Relaxed structures from a DFT study of interstitial N in a stack of amorphous Al2O3 between Ru(0001) electrodes

They can include metastable forms and reference structures, such as a clean host or a free molecule. Learned potentials proposed many of the starting structures, and made any amorphous part.

A periodic cell (Al56NO84Ru75), relaxed in r2SCAN:
216
Lattice="9.7515 0 0 0.3751 9.7442 0 0.039 -0.5959 27.3026" pbc="T T T"
Ru 3.339 0.414 0.029
Ru 8.572 1.705 0.008
Ru 1.434 2.368 0.037
Ru 4.011 2.964 0.02
Ru 9.351 4.266 0.008
Ru 2.147 4.999 0.05
Ru 0.339 6.849 0.032
Ru 2.947 7.562 0.002
Ru 5.526 8.215 0.045
Ru 5.951 1.037 0.061
Ru 8.176 3.209 2.04
Ru 6.323 5.172 2.024
Ru 4.807 -0.04 2.075
Ru 7.45 0.612 2.072
Ru 0.304 1.258 2.055
Ru 2.939 1.925 2.119
Ru 5.552 2.589 2.078
Ru 1.036 3.854 2.129
Ru 3.683 4.499 2.097
Ru 8.936 5.817 2.077
Ru 1.811 6.481 2.067
Ru 4.427 7.105 2.076
Ru 7.067 7.765 2.052
Ru 9.689 8.408 2.064
Ru 2.557 9.074 2.055
Ru 3.299 0.405 4.223
Ru 5.941 1.066 4.218
Ru 8.566 1.707 4.209
Ru 1.441 2.346 4.247
Ru 4.06 3.009 4.227
Ru 6.69 3.654 4.202
Ru 9.299 4.3 4.195
Ru 2.186 4.952 4.216
Ru 4.823 5.603 4.184
Ru 7.438 6.251 4.224
Ru 0.295 6.905 4.208
Ru 2.94 7.569 4.19
Ru 5.563 8.192 4.218
Ru 8.198 8.849 4.216
Ru 1.059 9.5 4.206
Ru 4.802 -0.03 6.322
Ru 5.582 2.566 6.346
Ru 6.312 5.158 6.336
Ru 1.799 6.484 6.273
Ru 7.425 0.634 6.358
Ru 0.299 1.275 6.385
Ru 2.941 1.918 6.401
Ru 8.195 3.216 6.374
Ru 1.048 3.875 6.406
Ru 3.678 4.53 6.368
Ru 8.95 5.81 6.376
Ru 4.43 7.108 6.375
Ru 7.055 7.755 6.387
Ru 9.692 8.407 6.383
Ru 2.547 9.071 6.39
Ru 3.309 0.377 8.449
Ru 5.879 1.02 8.409
Ru 8.568 1.652 8.435
Ru 4.079 3.048 8.407
Ru 6.662 3.649 8.398
Ru 4.868 5.619 8.391
Ru 7.446 6.242 8.428
Ru 5.53 8.199 8.449
Ru 8.208 8.838 8.411
Ru 1.073 9.547 8.406
Ru 1.456 2.346 8.458
Ru 9.269 4.273 8.454
Ru 2.21 4.924 8.473
Ru 9.972 6.92 8.497
Ru 2.963 7.577 8.451
N 1.783 6.519 9.499
O 4.782 -0.036 9.939
O 6.238 3.401 10.288
O 8.665 1.082 10.476
Al 2.691 3.94 10.693
Al 7.829 7.185 10.805
O 1.573 2.461 11.059
Al 9.541 2.457 11.103
O 8.935 4.16 11.1
O 7.295 8.777 11.338
Al 7.11 4.41 11.371
O 6.593 6.101 11.646
Al 5.264 -0.086 11.662
O 4.003 3.607 11.903
Al 7.894 0.457 11.976
O 1.872 4.981 11.968
O 9.09 6.743 12.148
Al 9.91 5.184 12.21
O 6.332 1.19 12.354
O 3.937 1.03 12.459
Al 2.349 1.768 12.484
O 9.129 1.922 12.775
Al 5.336 2.632 12.771
O 4.945 8.424 12.772
O 6.901 3.623 12.926
Al 5.697 6.819 13.017
O 1.626 0.326 13.206
Al 3.113 4.543 13.255
O 9.012 9.215 13.296
O 4.285 5.915 13.477
Al 8.752 7.55 13.733
Al 3.682 9.424 13.685
O 2.368 2.902 13.804
O 9.472 4.473 13.799
Al 9.743 0.644 14.025
Al 8.176 3.189 14.166
O 7.051 7.185 14.224
O 4.858 3.164 14.431
O 2.342 5.225 14.755
O 10.002 6.981 14.892
O 3.289 8.15 14.941
O 8.544 1.617 15.103
Al 0.632 5.202 15.143
O 3.695 0.712 15.191
Al 3.634 6.38 15.198
Al 3.343 2.479 15.259
O 0.561 -0.159 15.559
O 7.356 4.005 15.601
O 5.275 5.934 15.83
Al 5.566 4.125 15.889
Al 6.649 7.292 16.008
Al 1.203 7.894 16.111
O 1.882 2.305 16.422
O 7.954 8.641 16.425
Al 3.85 9.179 16.377
Al 7.746 0.691 16.469
O 3.967 3.548 16.627
O 9.789 4.744 16.645
O 6.239 1.414 16.842
O 2.571 6.796 16.754
Al 0.894 0.971 16.871
O 5.312 8.34 16.879
Al 8.137 4.579 17.156
O 7.528 6.34 17.344
O 2.138 -0.197 17.596
O 0.461 7.999 17.728
O 9.089 1.177 17.752
Al 2.683 3.085 17.815
O 6.19 3.984 17.81
Al 8.517 7.667 18.119
Al 5.641 2.273 18.171
Al 2.983 6.252 18.352
O 4.726 6.354 18.608
Al 5.648 7.878 18.551
O 3.912 1.962 18.653
O 8.637 3.938 18.84
O 2.55 4.635 18.814
O 1.252 2.551 19.003
O 7.227 8.569 19.026
Al 1.535 8.741 18.983
Al 9.227 2.254 19.214
Al 5.634 4.986 19.162
O 6.626 1.665 19.613
O 2.551 7.422 19.58
O 4.908 8.914 19.737
O 9.045 6.794 19.774
Al 1.663 3.872 20.141
O 10.048 9.159 20.148
Al 8.516 5.132 20.235
O 6.751 5.857 20.178
Al 6.132 0.006 20.272
Al 3.422 1.464 20.268
O 5.029 3.83 20.272
O 2.247 0.153 20.476
Al 3.58 8.234 20.817
Al 6.261 2.87 20.936
O 9.42 1.821 21.036
Al 8.897 8.068 21.066
O 2.698 2.874 21.154
O 7.776 3.805 21.201
O 0.529 4.753 21.16
O 4.822 1.012 21.296
O 7.265 -0.428 21.575
Al 0.718 0.366 21.552
O 4.879 7.3 21.807
Al 6.3 6.22 21.854
O 7.961 6.781 22.29
O 2.589 8.072 22.314
Al 8.425 2.606 22.365
O 6.495 2.365 22.609
O 9.889 8.8 22.581
Al 2.649 2.725 22.889
O 1.648 1.275 23.015
Al 0.597 4.798 22.95
Al 5.03 0.94 23.067
O 5.955 5.06 23.138
Al 7.945 -0.162 23.338
Al 4.124 7.746 23.406
O 4.211 2.436 23.587
O 9.112 3.762 23.569
O 2.144 4.243 23.583
Al 1.45 7.771 23.647
O 3.782 -0.222 23.728
O 8.667 1.393 23.705
O 0.403 6.345 23.73
Al 5.656 3.451 23.886
O 6.288 0.215 23.974
Al 8.462 6.703 24.008
O 2.965 6.767 24.368
O 5.627 7.432 24.367
Al 2.277 0.407 24.454
O 8.274 8.307 24.665
Al 5.927 5.796 24.887
Al 8.558 2.684 25.002
Al 2.881 5.128 25.037
O 1.511 8.948 24.964
O 6.81 3.049 25.15
O 4.625 4.604 25.108
O 7.649 5.708 25.155
Al 6.547 8.735 25.207
O 2.811 1.356 25.822
Ru 1.11 8.871 27.219
Ru 6.718 3.032 27.265
Ru 4.815 4.961 27.296
Ru 7.529 5.679 27.287
Ru 8.255 8.289 27.288

A periodic cell (Al56NO84Ru75), relaxed in r2SCAN:
216
Lattice="9.7515 0 0 0.3751 9.7442 0 0.039 -0.5959 27.3026" pbc="T T T"
Ru 3.336 0.404 0.037
Ru 8.571 1.689 0.013
Ru 1.43 2.351 0.04
Ru 4.007 2.948 0.025
Ru 9.346 4.253 0.008
Ru 0.33 6.829 0.028
Ru 2.947 7.546 0.007
Ru 5.517 8.2 0.042
Ru 5.949 1.022 0.062
Ru 2.145 4.988 0.051
Ru 8.176 3.195 2.043
Ru 6.315 5.155 2.027
Ru 7.067 7.746 2.044
Ru 2.551 9.054 2.047
Ru 7.443 0.597 2.075
Ru 0.296 1.237 2.063
Ru 2.936 1.911 2.12
Ru 5.545 2.569 2.084
Ru 1.028 3.842 2.125
Ru 3.678 4.489 2.099
Ru 8.932 5.794 2.074
Ru 1.807 6.46 2.082
Ru 4.42 7.077 2.076
Ru 9.687 8.393 2.063
Ru 5.18 9.689 2.081
Ru 3.298 0.386 4.221
Ru 5.934 1.046 4.227
Ru 8.565 1.686 4.219
Ru 1.431 2.326 4.223
Ru 4.058 2.983 4.23
Ru 6.685 3.639 4.204
Ru 9.293 4.283 4.223
Ru 2.181 4.935 4.23
Ru 4.814 5.59 4.215
Ru 7.424 6.236 4.217
Ru 0.289 6.883 4.192
Ru 2.933 7.555 4.205
Ru 5.559 8.176 4.196
Ru 8.194 8.832 4.212
Ru 1.055 9.479 4.221
Ru 4.794 -0.046 6.346
Ru 5.574 2.551 6.347
Ru 6.306 5.142 6.34
Ru 1.786 6.466 6.338
Ru 2.545 9.055 6.338
Ru 7.428 0.612 6.357
Ru 0.3 1.253 6.399
Ru 2.927 1.892 6.411
Ru 8.185 3.198 6.38
Ru 1.037 3.846 6.387
Ru 3.68 4.506 6.36
Ru 8.93 5.788 6.369
Ru 4.42 7.09 6.394
Ru 7.052 7.733 6.376
Ru 9.682 8.388 6.383
Ru 5.889 1.005 8.4
Ru 1.434 2.387 8.446
Ru 4.057 2.993 8.405
Ru 6.648 3.626 8.405
Ru 2.195 4.958 8.423
Ru 4.804 5.619 8.417
Ru 7.428 6.243 8.427
Ru 9.996 6.818 8.431
Ru 5.576 8.168 8.436
Ru 8.206 8.797 8.411
Ru 3.352 0.4 8.496
Ru 8.572 1.628 8.452
Ru 9.323 4.296 8.454
Ru 2.933 7.426 8.471
Ru 0.992 9.474 8.458
N 2.489 8.976 9.494
O 4.87 -0.062 9.935
O 6.265 3.405 10.298
O 8.628 1.147 10.501
Al 2.694 4.007 10.67
Al 7.843 7.211 10.814
O 1.57 2.503 11.043
Al 9.539 2.493 11.12
O 8.937 4.19 11.118
Al 7.121 4.433 11.376
O 7.308 8.792 11.37
O 6.602 6.125 11.643
Al 5.273 -0.071 11.679
O 4.004 3.638 11.887
Al 7.892 0.484 11.994
O 1.88 5.042 11.955
O 9.107 6.775 12.147
Al 9.917 5.211 12.218
O 3.929 1.04 12.429
O 6.329 1.21 12.38
Al 2.351 1.79 12.458
O 9.137 1.958 12.794
Al 5.34 2.665 12.76
O 4.95 8.445 12.793
O 6.903 3.65 12.931
Al 5.707 6.839 13.018
O 1.625 0.359 13.205
Al 3.119 4.569 13.244
O 9.02 9.245 13.308
O 4.29 5.94 13.477
Al 8.764 7.577 13.736
Al 3.67 9.444 13.677
O 2.371 2.924 13.783
O 9.478 4.5 13.803
Al 9.752 0.674 14.033
Al 8.183 3.209 14.167
O 7.064 7.198 14.223
O 4.853 3.19 14.42
O 2.347 5.239 14.75
O 10.017 7.004 14.891
O 3.259 8.172 14.949
O 8.548 1.64 15.112
Al 0.639 5.227 15.147
O 3.698 0.731 15.178
Al 3.339 2.501 15.244
Al 3.637 6.396 15.198
O 0.563 -0.134 15.562
O 7.356 4.02 15.6
O 5.279 5.95 15.826
Al 5.566 4.141 15.884
Al 6.656 7.303 16.004
Al 1.238 7.918 16.097
O 1.885 2.32 16.416
O 7.958 8.651 16.423
Al 3.86 9.206 16.372
Al 7.751 0.702 16.467
O 3.97 3.56 16.621
O 9.792 4.758 16.645
O 6.24 1.418 16.84
O 2.581 6.795 16.755
Al 0.896 0.989 16.876
O 5.313 8.352 16.872
Al 8.139 4.589 17.155
O 7.53 6.35 17.341
O 2.144 -0.185 17.592
O 0.472 8.007 17.715
O 9.09 1.185 17.756
Al 2.69 3.094 17.81
O 6.193 3.991 17.81
Al 8.526 7.677 18.106
Al 5.646 2.28 18.168
Al 2.991 6.256 18.351
Al 5.653 7.886 18.543
O 4.735 6.361 18.607
O 3.916 1.97 18.65
O 8.64 3.944 18.838
O 2.557 4.639 18.816
O 1.255 2.557 19
O 7.234 8.574 19.02
Al 1.538 8.741 18.974
Al 9.229 2.261 19.215
Al 5.639 4.992 19.162
O 6.629 1.671 19.611
O 2.557 7.428 19.576
O 4.914 8.918 19.734
O 9.052 6.798 19.768
Al 1.668 3.875 20.14
O 10.056 9.161 20.143
Al 8.52 5.137 20.233
O 6.757 5.86 20.179
Al 6.138 0.01 20.266
Al 3.427 1.468 20.265
O 5.032 3.837 20.274
O 2.255 0.157 20.481
Al 3.585 8.239 20.815
Al 6.263 2.873 20.936
O 9.423 1.822 21.036
Al 8.904 8.069 21.059
O 2.701 2.875 21.154
O 7.781 3.806 21.2
O 0.533 4.754 21.161
O 4.828 1.017 21.293
Al 0.722 0.367 21.548
O 7.272 -0.427 21.568
O 4.886 7.306 21.809
Al 6.304 6.221 21.853
O 7.964 6.782 22.291
O 2.592 8.065 22.312
Al 8.426 2.605 22.364
O 6.498 2.368 22.609
O 9.892 8.797 22.576
Al 2.65 2.722 22.889
O 1.647 1.274 23.016
Al 0.597 4.794 22.951
Al 5.028 0.937 23.064
O 5.952 5.062 23.138
Al 7.947 -0.167 23.331
Al 4.124 7.744 23.406
O 4.212 2.434 23.586
O 9.112 3.758 23.571
O 2.143 4.238 23.585
Al 1.45 7.767 23.644
O 3.78 -0.223 23.726
O 8.666 1.388 23.702
O 0.403 6.341 23.732
Al 5.658 3.449 23.885
O 6.288 0.208 23.963
Al 8.463 6.7 24.009
O 2.966 6.761 24.367
O 5.622 7.433 24.378
Al 2.275 0.402 24.454
O 8.275 8.305 24.665
Al 5.925 5.794 24.886
Al 8.555 2.675 25.002
Al 2.881 5.123 25.036
O 1.509 8.942 24.964
O 4.626 4.599 25.109
O 6.809 3.041 25.152
O 7.646 5.703 25.153
Al 6.549 8.737 25.207
O 2.809 1.347 25.824
Ru 1.107 8.856 27.229
Ru 6.716 3.016 27.269
Ru 4.81 4.948 27.297
Ru 7.526 5.664 27.285
Ru 8.252 8.272 27.287

A periodic cell (Al56NO84Ru75), relaxed in r2SCAN:
216
Lattice="9.7515 0 0 0.3751 9.7442 0 0.039 -0.5959 27.3026" pbc="T T T"
Ru 3.33 0.42 0.007
Ru 5.94 1.05 0.042
Ru 1.422 2.375 0.02
Ru 3.998 2.974 0.008
Ru 2.132 5.006 0.036
Ru 0.322 6.858 0.014
Ru 5.509 8.227 0.028
Ru 0.288 1.259 2.039
Ru 8.169 3.221 2.032
Ru 6.309 5.184 2.018
Ru 7.056 7.774 2.035
Ru 9.682 8.417 2.044
Ru 2.541 9.085 2.03
Ru 4.799 -0.026 2.055
Ru 7.434 0.623 2.055
Ru 2.926 1.932 2.097
Ru 5.541 2.591 2.066
Ru 1.015 3.868 2.112
Ru 3.674 4.516 2.069
Ru 8.931 5.827 2.063
Ru 1.789 6.49 2.059
Ru 4.416 7.11 2.062
Ru 3.293 0.414 4.193
Ru 5.929 1.077 4.211
Ru 8.554 1.717 4.191
Ru 1.424 2.345 4.197
Ru 4.05 3.018 4.186
Ru 6.68 3.663 4.171
Ru 9.281 4.315 4.206
Ru 2.175 4.963 4.186
Ru 4.809 5.616 4.186
Ru 7.42 6.265 4.21
Ru 0.279 6.915 4.208
Ru 2.922 7.583 4.157
Ru 5.553 8.211 4.196
Ru 8.184 8.865 4.195
Ru 1.05 9.507 4.207
Ru 4.79 -0.008 6.307
Ru 7.417 0.644 6.348
Ru 5.554 2.586 6.337
Ru 3.672 4.542 6.264
Ru 6.291 5.176 6.334
Ru 8.925 5.826 6.347
Ru 1.78 6.48 6.32
Ru 4.421 7.122 6.345
Ru 0.275 1.279 6.353
Ru 2.92 1.927 6.366
Ru 8.182 3.225 6.354
Ru 1.034 3.88 6.37
Ru 7.038 7.77 6.369
Ru 9.67 8.426 6.358
Ru 2.54 9.096 6.367
Ru 3.302 0.422 8.431
Ru 5.869 1.06 8.406
Ru 8.562 1.663 8.428
Ru 1.414 2.321 8.423
Ru 4.056 2.986 8.383
Ru 6.678 3.637 8.389
Ru 9.321 4.334 8.438
Ru 2.059 5.015 8.394
Ru 4.897 5.738 8.422
Ru 7.437 6.273 8.418
Ru 0.32 6.906 8.436
Ru 2.864 7.577 8.362
Ru 5.521 8.212 8.431
Ru 8.186 8.839 8.396
Ru 1.076 9.501 8.397
N 3.678 4.643 9.434
O 4.78 -0.044 9.931
O 6.373 3.343 10.285
O 8.683 1.103 10.48
Al 2.732 3.947 10.823
Al 7.865 7.169 10.81
O 1.622 2.488 11.085
Al 9.576 2.462 11.112
O 8.973 4.16 11.148
O 7.321 8.769 11.319
Al 7.152 4.383 11.4
Al 5.283 -0.102 11.655
O 6.634 6.079 11.662
Al 7.917 0.45 11.969
O 4.032 3.562 11.999
O 1.915 5.017 12.018
Al 9.94 5.183 12.246
O 9.125 6.743 12.163
O 6.353 1.166 12.37
O 3.96 1.005 12.482
Al 2.381 1.761 12.517
O 9.171 1.918 12.786
Al 5.369 2.6 12.827
O 4.969 8.402 12.765
O 6.923 3.602 12.959
Al 5.727 6.802 13.024
O 1.649 0.313 13.215
Al 3.159 4.524 13.326
O 9.029 9.211 13.298
O 4.32 5.901 13.511
Al 8.774 7.548 13.746
Al 3.708 9.405 13.692
O 2.378 2.889 13.846
O 9.503 4.468 13.831
Al 9.765 0.636 14.028
Al 8.206 3.182 14.19
O 7.073 7.175 14.237
O 4.882 3.145 14.478
O 2.375 5.215 14.802
O 10.026 6.975 14.904
O 3.317 8.139 14.948
O 8.56 1.606 15.112
O 3.711 0.698 15.207
Al 0.66 5.201 15.173
Al 3.664 6.379 15.227
Al 3.361 2.461 15.295
O 0.578 -0.166 15.566
O 7.384 3.998 15.625
Al 5.59 4.114 15.924
O 5.299 5.922 15.859
Al 6.667 7.285 16.021
Al 1.215 7.892 16.128
O 1.893 2.297 16.443
O 7.967 8.637 16.435
Al 3.862 9.165 16.39
Al 7.755 0.687 16.478
O 3.982 3.538 16.659
O 9.817 4.753 16.676
O 2.59 6.807 16.772
Al 0.903 0.962 16.881
O 6.248 1.412 16.85
O 5.327 8.33 16.89
Al 8.161 4.579 17.174
O 7.545 6.336 17.357
O 2.146 -0.205 17.606
O 0.469 7.997 17.741
O 9.097 1.171 17.76
Al 2.688 3.079 17.835
O 6.201 3.976 17.826
Al 8.527 7.665 18.133
Al 5.64 2.266 18.179
Al 2.984 6.248 18.369
O 4.727 6.348 18.62
Al 5.656 7.867 18.562
O 3.914 1.951 18.667
O 2.549 4.631 18.828
O 8.647 3.932 18.852
O 1.257 2.545 19.016
O 7.233 8.564 19.038
Al 1.541 8.741 18.997
Al 9.233 2.247 19.221
Al 5.636 4.98 19.17
O 6.622 1.659 19.622
O 2.548 7.416 19.593
O 4.909 8.907 19.74
O 9.051 6.789 19.782
Al 1.661 3.869 20.152
Al 8.519 5.129 20.244
O 6.754 5.855 20.18
O 10.044 9.157 20.153
Al 6.128 0.002 20.279
Al 3.417 1.458 20.278
O 5.027 3.828 20.281
O 2.241 0.146 20.475
Al 3.582 8.23 20.82
Al 6.261 2.869 20.94
O 9.418 1.816 21.04
Al 8.894 8.064 21.07
O 2.697 2.87 21.162
O 7.774 3.803 21.206
O 0.526 4.749 21.169
O 4.814 1 21.304
O 7.261 -0.433 21.582
Al 0.714 0.361 21.556
O 4.872 7.292 21.806
Al 6.298 6.217 21.854
O 7.959 6.777 22.291
O 2.586 8.072 22.317
Al 8.423 2.601 22.367
O 6.492 2.358 22.61
O 9.884 8.793 22.584
Al 2.645 2.72 22.896
O 1.644 1.269 23.012
Al 0.594 4.792 22.957
Al 5.026 0.936 23.071
O 5.951 5.053 23.131
Al 7.939 -0.166 23.34
Al 4.119 7.742 23.405
O 4.209 2.433 23.589
O 9.111 3.754 23.572
O 2.143 4.24 23.584
Al 1.446 7.767 23.647
O 3.778 -0.227 23.732
O 8.665 1.386 23.702
O 0.401 6.341 23.734
Al 5.653 3.447 23.882
O 6.285 0.214 23.979
Al 8.461 6.702 24.008
O 5.629 7.426 24.349
O 2.96 6.767 24.37
Al 2.271 0.401 24.45
O 8.269 8.304 24.668
Al 5.927 5.794 24.874
Al 8.553 2.673 25
Al 2.879 5.127 25.035
O 1.501 8.946 24.961
O 6.807 3.048 25.144
O 4.625 4.608 25.106
O 7.646 5.702 25.145
Al 6.536 8.727 25.203
O 2.801 1.367 25.805
Ru 1.096 8.88 27.204
Ru 8.602 1.12 27.298
Ru 6.71 3.043 27.256
Ru 9.377 3.686 27.299
Ru 4.799 4.964 27.292
Ru 7.517 5.687 27.273
Ru 2.983 6.978 27.283
Ru 8.246 8.298 27.267

A periodic cell (Al56NO84Ru75), relaxed in r2SCAN:
216
Lattice="9.7515 0 0 0.3751 9.7442 0 0.039 -0.5959 27.3026" pbc="T T T"
Ru 3.339 0.373 0.027
Ru 8.572 1.664 0.011
Ru 1.436 2.328 0.044
Ru 4.012 2.921 0.027
Ru 9.351 4.226 0.008
Ru 2.147 4.963 0.049
Ru 0.334 6.806 0.031
Ru 2.949 7.521 0.004
Ru 5.526 8.176 0.041
Ru 5.952 0.998 0.064
Ru 8.179 3.167 2.041
Ru 6.318 5.128 2.027
Ru 7.07 7.722 2.047
Ru 7.449 0.569 2.076
Ru 0.305 1.208 2.056
Ru 2.937 1.877 2.118
Ru 5.556 2.543 2.084
Ru 1.036 3.814 2.13
Ru 3.683 4.461 2.096
Ru 8.94 5.773 2.079
Ru 1.811 6.435 2.081
Ru 4.423 7.054 2.075
Ru 9.695 8.365 2.063
Ru 2.554 9.027 2.054
Ru 5.184 9.665 2.076
Ru 3.304 0.356 4.216
Ru 5.945 1.017 4.225
Ru 8.57 1.66 4.21
Ru 1.441 2.295 4.239
Ru 4.067 2.95 4.214
Ru 6.691 3.607 4.195
Ru 9.299 4.256 4.219
Ru 2.186 4.902 4.237
Ru 4.824 5.561 4.214
Ru 7.435 6.205 4.211
Ru 0.29 6.859 4.214
Ru 2.942 7.521 4.215
Ru 5.565 8.149 4.204
Ru 8.198 8.803 4.214
Ru 1.06 9.448 4.229
Ru 4.792 -0.086 6.324
Ru 5.58 2.53 6.347
Ru 3.695 4.458 6.344
Ru 6.325 5.102 6.31
Ru 1.786 6.44 6.329
Ru 7.435 0.582 6.357
Ru 0.303 1.217 6.395
Ru 2.927 1.864 6.398
Ru 8.187 3.165 6.385
Ru 1.022 3.794 6.369
Ru 8.941 5.762 6.371
Ru 4.438 7.062 6.373
Ru 7.046 7.694 6.38
Ru 9.691 8.361 6.384
Ru 2.54 9.028 6.365
Ru 3.31 0.326 8.441
Ru 5.874 0.968 8.388
Ru 8.561 1.589 8.443
Ru 4.059 2.922 8.4
Ru 6.654 3.61 8.412
Ru 2.208 4.917 8.403
Ru 7.434 6.202 8.422
Ru 5.555 8.189 8.426
Ru 8.195 8.773 8.403
Ru 1.097 9.421 8.423
Ru 1.466 2.291 8.468
Ru 9.307 4.286 8.453
Ru 4.752 5.571 8.453
Ru 9.995 6.857 8.452
Ru 2.898 7.381 8.492
N 3.338 5.921 9.809
O 4.774 -0.053 9.942
O 6.269 3.405 10.308
O 8.674 1.161 10.489
Al 2.767 4.262 10.723
Al 7.841 7.226 10.815
O 1.589 2.594 11.012
Al 9.564 2.527 11.118
O 8.931 4.216 11.12
O 7.306 8.826 11.33
Al 7.108 4.451 11.382
O 6.589 6.148 11.64
Al 5.273 -0.035 11.661
O 4.006 3.698 11.91
Al 7.903 0.51 11.973
O 1.848 5.082 12.055
O 9.083 6.794 12.162
Al 9.888 5.229 12.254
O 3.955 1.11 12.437
O 6.342 1.236 12.363
Al 2.369 1.864 12.422
O 9.142 1.986 12.783
Al 5.329 2.681 12.759
O 4.943 8.489 12.778
O 6.894 3.671 12.94
Al 5.686 6.874 13.008
O 1.64 0.409 13.164
Al 3.122 4.586 13.303
O 9.027 9.27 13.292
O 4.274 5.984 13.496
Al 3.294 -0.252 13.671
Al 8.755 7.609 13.746
O 2.36 2.945 13.793
O 9.459 4.52 13.836
Al 9.763 0.707 14.01
Al 8.171 3.23 14.177
O 7.046 7.233 14.218
O 4.83 3.24 14.415
O 2.359 5.244 14.815
O 10.019 7.029 14.889
O 3.263 8.208 14.94
O 8.547 1.659 15.103
O 3.697 0.762 15.182
Al 0.637 5.25 15.168
Al 3.635 6.437 15.21
Al 3.33 2.525 15.251
O 0.575 -0.102 15.542
O 7.346 4.036 15.612
O 5.272 5.972 15.839
Al 5.559 4.167 15.887
Al 6.648 7.33 16.002
Al 1.229 7.952 16.097
O 1.876 2.355 16.419
O 7.959 8.673 16.41
Al 3.855 9.23 16.372
Al 7.748 0.723 16.459
O 3.989 3.55 16.641
O 9.776 4.808 16.666
O 6.238 1.438 16.834
O 2.585 6.851 16.763
Al 0.891 1.016 16.866
O 5.31 8.377 16.873
Al 8.123 4.614 17.167
O 7.514 6.38 17.347
O 2.138 -0.152 17.59
O 9.086 1.208 17.748
O 0.465 8.045 17.712
Al 2.69 3.107 17.819
O 6.194 4.013 17.824
Al 8.525 7.699 18.106
Al 5.635 2.3 18.157
Al 2.982 6.279 18.352
Al 5.655 7.897 18.541
O 4.725 6.379 18.609
O 3.912 1.983 18.661
O 8.637 3.96 18.843
O 2.553 4.658 18.812
O 1.254 2.573 19.002
O 7.232 8.598 19.016
Al 1.538 8.772 18.976
Al 9.228 2.279 19.211
Al 5.627 5.011 19.17
O 6.611 1.691 19.61
O 2.545 7.447 19.577
O 4.91 8.925 19.734
O 9.05 6.814 19.763
Al 1.667 3.893 20.14
O 10.045 9.181 20.141
Al 8.517 5.155 20.234
O 6.755 5.88 20.174
Al 6.13 0.027 20.265
Al 3.419 1.475 20.27
O 5.021 3.868 20.294
O 2.244 0.166 20.475
Al 3.583 8.245 20.814
Al 6.259 2.897 20.933
O 9.417 1.838 21.033
Al 8.897 8.084 21.054
O 2.693 2.885 21.155
O 7.775 3.827 21.203
O 0.531 4.77 21.159
O 4.814 1.017 21.297
Al 0.712 0.381 21.547
O 7.264 -0.415 21.568
O 4.881 7.308 21.808
Al 6.3 6.225 21.852
O 7.96 6.788 22.287
O 2.591 8.072 22.312
Al 8.418 2.615 22.36
O 6.494 2.374 22.601
O 9.888 8.806 22.573
Al 2.648 2.727 22.889
Al 0.597 4.802 22.948
O 1.646 1.277 23.015
Al 5.025 0.939 23.064
O 5.951 5.065 23.139
Al 7.943 -0.159 23.33
Al 4.121 7.745 23.405
O 4.21 2.437 23.588
O 9.11 3.767 23.565
O 2.141 4.241 23.587
Al 1.447 7.772 23.639
O 3.779 -0.223 23.726
O 8.664 1.397 23.699
O 0.401 6.347 23.73
Al 5.656 3.45 23.884
O 6.286 0.216 23.967
Al 8.46 6.703 24.005
Al 2.273 0.402 24.45
O 2.964 6.761 24.365
O 5.62 7.434 24.378
O 8.271 8.308 24.66
Al 5.925 5.795 24.885
Al 8.558 2.688 24.995
Al 2.883 5.124 25.036
O 1.508 8.942 24.962
O 6.809 3.038 25.148
O 4.628 4.599 25.111
O 7.647 5.703 25.151
Al 6.548 8.738 25.204
O 2.814 1.333 25.826
Ru 1.111 8.835 27.222
Ru 6.719 2.993 27.265
Ru 4.811 4.918 27.299
Ru 7.529 5.641 27.285
Ru 8.255 8.245 27.288
